Relaxed point defects in GaAlSb2 (P-4m2)

Each is one defect in a periodic cell, named by the atoms that it adds and removes. Nearby atoms may have rearranged, and its site needn't be the most stable one. Unless it was free, the lattice is the bulk crystal's, which may come from another functional.

One interstitial Co atom (Al12CoGa12Sb24, charge -3), loosely relaxed in r2SCAN+rVV10:
49
Lattice="-4.3378 -8.6755 -6.1286 4.3378 -8.6755 6.1286 -8.6755 4.3378 6.1286" pbc="T T T"
Al -2.191 -10.669 -3.082
Al -6.548 -6.394 -2.97
Sb -2.246 -4.593 -1.711
Sb -2.174 -12.93 -1.575
Sb -6.447 -8.647 -1.544
Sb -2.185 -8.652 -1.352
Sb -6.631 -4.284 -1.359
Ga -0.143 -4.383 -0.124
Ga -4.285 -4.281 -0.061
Ga -4.314 -12.982 0.012
Ga -0.039 -12.89 0.007
Ga -8.623 -8.717 -0.01
Ga -4.354 -8.625 0.121
Ga 0.004 -8.622 0.117
Ga -12.863 -4.184 0.198
Ga -8.818 -4.138 0.251
Co -10.828 -5.194 0.918
Sb 0.027 -2.283 1.423
Sb -8.695 -6.59 1.491
Sb -4.296 -2.15 1.536
Sb -0.056 -14.959 1.626
Sb -4.367 -10.828 1.586
Sb 0.02 -10.796 1.598
Sb -4.371 -6.412 1.578
Sb 0.028 -6.434 1.552
Sb -8.667 -1.895 1.656
Al -10.859 -3.367 2.252
Al -2.065 -2.112 3.016
Al -2.18 -10.856 3.13
Al -6.535 -10.846 3.134
Al -2.158 -6.456 3.075
Al 2.18 -6.514 3.132
Al -6.577 -6.428 3.072
Al -6.461 -2.078 3.094
Al 2.183 -10.919 3.191
Sb -6.466 -13.056 4.532
Sb -6.524 -8.619 4.604
Sb -2.115 -8.633 4.611
Sb -6.549 -4.271 4.623
Sb -2.161 -4.272 4.611
Sb -6.494 0.056 4.643
Sb 2.318 -8.693 4.664
Ga 0.104 -8.664 6.123
Ga -4.32 -8.576 6.102
Ga -4.35 -4.307 6.137
Sb -4.377 -6.46 7.644
Sb 0.019 -6.498 7.651
Sb -4.342 -2.179 7.671
Al -2.176 -6.51 9.137

One interstitial Co atom (Al12CoGa12Sb24, charge -2, atomic moments summing to 0.8 μB), loosely relaxed in r2SCAN+rVV10:
49
Lattice="-4.3378 -8.6755 -6.1286 4.3378 -8.6755 6.1286 -8.6755 4.3378 6.1286" pbc="T T T"
Ga -4.258 -8.559 -5.999
Al -2.19 -10.736 -3.064
Al -6.521 -6.416 -3
Sb -2.222 -4.602 -1.699
Sb -2.173 -12.973 -1.561
Sb -6.479 -8.623 -1.51
Sb -2.184 -8.677 -1.387
Sb -6.573 -4.295 -1.412
Ga -4.261 -4.269 -0.054
Ga -0.137 -4.341 -0.098
Ga -4.315 -12.973 0.014
Ga -0.035 -12.907 0.014
Ga -8.661 -8.661 0.006
Ga -4.352 -8.615 0.096
Ga -0.005 -8.618 0.099
Ga -8.755 -4.193 0.158
Co -10.841 -5.285 0.852
Sb -0.023 -2.241 1.493
Sb -4.312 -2.133 1.539
Sb -0.032 -15.018 1.59
Sb -4.348 -10.81 1.573
Sb 0.019 -10.793 1.587
Sb -8.655 -6.542 1.551
Sb -4.346 -6.412 1.564
Sb 0.02 -6.429 1.55
Sb -8.673 -1.975 1.617
Al -10.854 -3.421 2.222
Al -6.517 -10.776 3.108
Al -2.172 -10.837 3.123
Al -2.155 -6.458 3.084
Al 2.174 -6.529 3.121
Al -6.512 -6.41 3.108
Al -6.479 -2.093 3.09
Al -2.131 -2.1 3.076
Al 2.171 -10.941 3.183
Sb -6.484 -12.984 4.534
Sb 2.261 -8.713 4.642
Sb -6.51 -8.598 4.631
Sb -2.131 -8.63 4.623
Sb -6.531 -4.256 4.65
Sb -2.165 -4.281 4.626
Sb -6.513 0.058 4.639
Ga -4.316 -8.576 6.136
Ga 0.073 -8.646 6.136
Ga -4.337 -4.291 6.164
Sb 0.02 -6.478 7.662
Sb -4.366 -6.448 7.679
Sb -4.34 -2.137 7.678
Al -2.164 -6.489 9.17

One interstitial Co atom (Al12CoGa12Sb24, atomic moments summing to 2.2 μB), loosely relaxed in r2SCAN+rVV10:
49
Lattice="-4.3378 -8.6755 -6.1286 4.3378 -8.6755 6.1286 -8.6755 4.3378 6.1286" pbc="T T T"
Al -2.188 -6.508 -3.056
Al -2.217 -10.784 -3.005
Al -6.532 -6.472 -3.039
Sb -2.156 -12.989 -1.522
Sb -6.473 -8.648 -1.522
Sb -2.178 -8.64 -1.472
Sb -6.534 -4.324 -1.483
Sb -2.193 -4.34 -1.522
Ga -4.331 -12.99 0.009
Ga -0.007 -12.962 0.024
Ga -4.349 -4.32 0.017
Ga -8.707 -4.237 0.036
Ga -0.006 -8.67 0.06
Ga -4.332 -8.645 0.064
Ga -12.921 -4.271 0.092
Co -10.818 -5.355 0.822
Sb -4.344 -10.835 1.541
Sb -8.67 -6.572 1.506
Sb -0.03 -2.28 1.533
Sb -4.336 -2.153 1.521
Sb -8.691 -2.096 1.541
Sb -0.024 -15.105 1.556
Sb -0.004 -10.835 1.566
Sb -4.362 -6.466 1.558
Sb 0.007 -6.508 1.554
Al -6.53 -10.76 3.046
Al -2.184 -10.833 3.098
Al 2.181 -10.834 3.091
Al -2.172 -6.48 3.078
Al 2.182 -6.503 3.096
Al -6.517 -6.446 3.115
Al -6.505 -2.147 3.063
Al -2.188 -2.129 3.088
Sb -6.46 -12.984 4.482
Sb -2.134 -8.652 4.606
Sb 2.264 -8.675 4.637
Sb -6.515 -8.634 4.622
Sb -6.532 -4.291 4.632
Sb -2.158 -4.311 4.608
Sb -6.505 0.019 4.591
Ga 0.063 -8.666 6.124
Ga -4.312 -8.636 6.122
Ga -4.331 -4.335 6.124
Ga -8.686 -0.068 6.104
Ga -4.322 -0.054 6.101
Sb -4.354 -6.488 7.637
Sb 0.011 -6.498 7.633
Sb -4.356 -2.19 7.643
Al -2.168 -6.513 9.142

One interstitial Co atom (Al12CoGa12Sb24, charge +2, atomic moments summing to 2.4 μB), loosely relaxed in r2SCAN+rVV10:
49
Lattice="-4.3378 -8.6755 -6.1286 4.3378 -8.6755 6.1286 -8.6755 4.3378 6.1286" pbc="T T T"
Co -5.341 -8.682 -3.784
Al -6.527 -6.501 -3.062
Sb -2.173 -13.026 -1.515
Sb -2.125 -8.68 -1.489
Sb -6.477 -4.35 -1.5
Sb -2.182 -4.319 -1.522
Sb -6.477 -8.674 -1.415
Ga -4.32 -12.993 0.021
Ga -4.322 -4.359 0.028
Ga -8.653 -4.347 0.014
Ga -4.265 -8.685 0.062
Sb 0.092 -15.138 1.541
Sb -8.625 -6.508 1.534
Sb 0.025 -6.514 1.548
Sb -8.634 -2.175 1.522
Sb -4.331 -2.16 1.517
Sb 0.099 -2.226 1.535
Sb -4.316 -10.858 1.567
Sb 0.016 -10.846 1.558
Sb -4.306 -6.511 1.559
Al -6.497 -10.835 3.078
Al -2.148 -10.847 3.087
Al -10.757 -6.506 3.109
Al -6.474 -6.522 3.091
Al -2.138 -6.499 3.079
Al -10.758 -2.177 3.109
Al -6.486 -2.184 3.072
Al -2.182 -2.173 3.062
Sb -6.478 -13.012 4.619
Sb -6.478 -8.689 4.631
Sb -2.163 -8.67 4.616
Sb 2.165 -8.669 4.607
Sb -6.488 -4.343 4.61
Sb -2.133 -4.324 4.621
Sb -6.514 0.006 4.583
Ga -4.314 -8.672 6.15
Ga -0.005 -8.668 6.128
Ga -8.68 -8.613 6.086
Ga -4.322 -4.337 6.118
Ga -8.692 -0.07 6.081
Ga -8.631 -4.346 6.152
Ga -4.412 -0.003 6.156
Sb -4.32 -6.494 7.647
Sb -0.003 -6.504 7.652
Sb -4.308 -2.183 7.65
Al -6.474 -6.497 9.19
Al -2.17 -6.494 9.191
Al -6.47 -2.161 9.188
Ga -4.326 -4.345 12.203
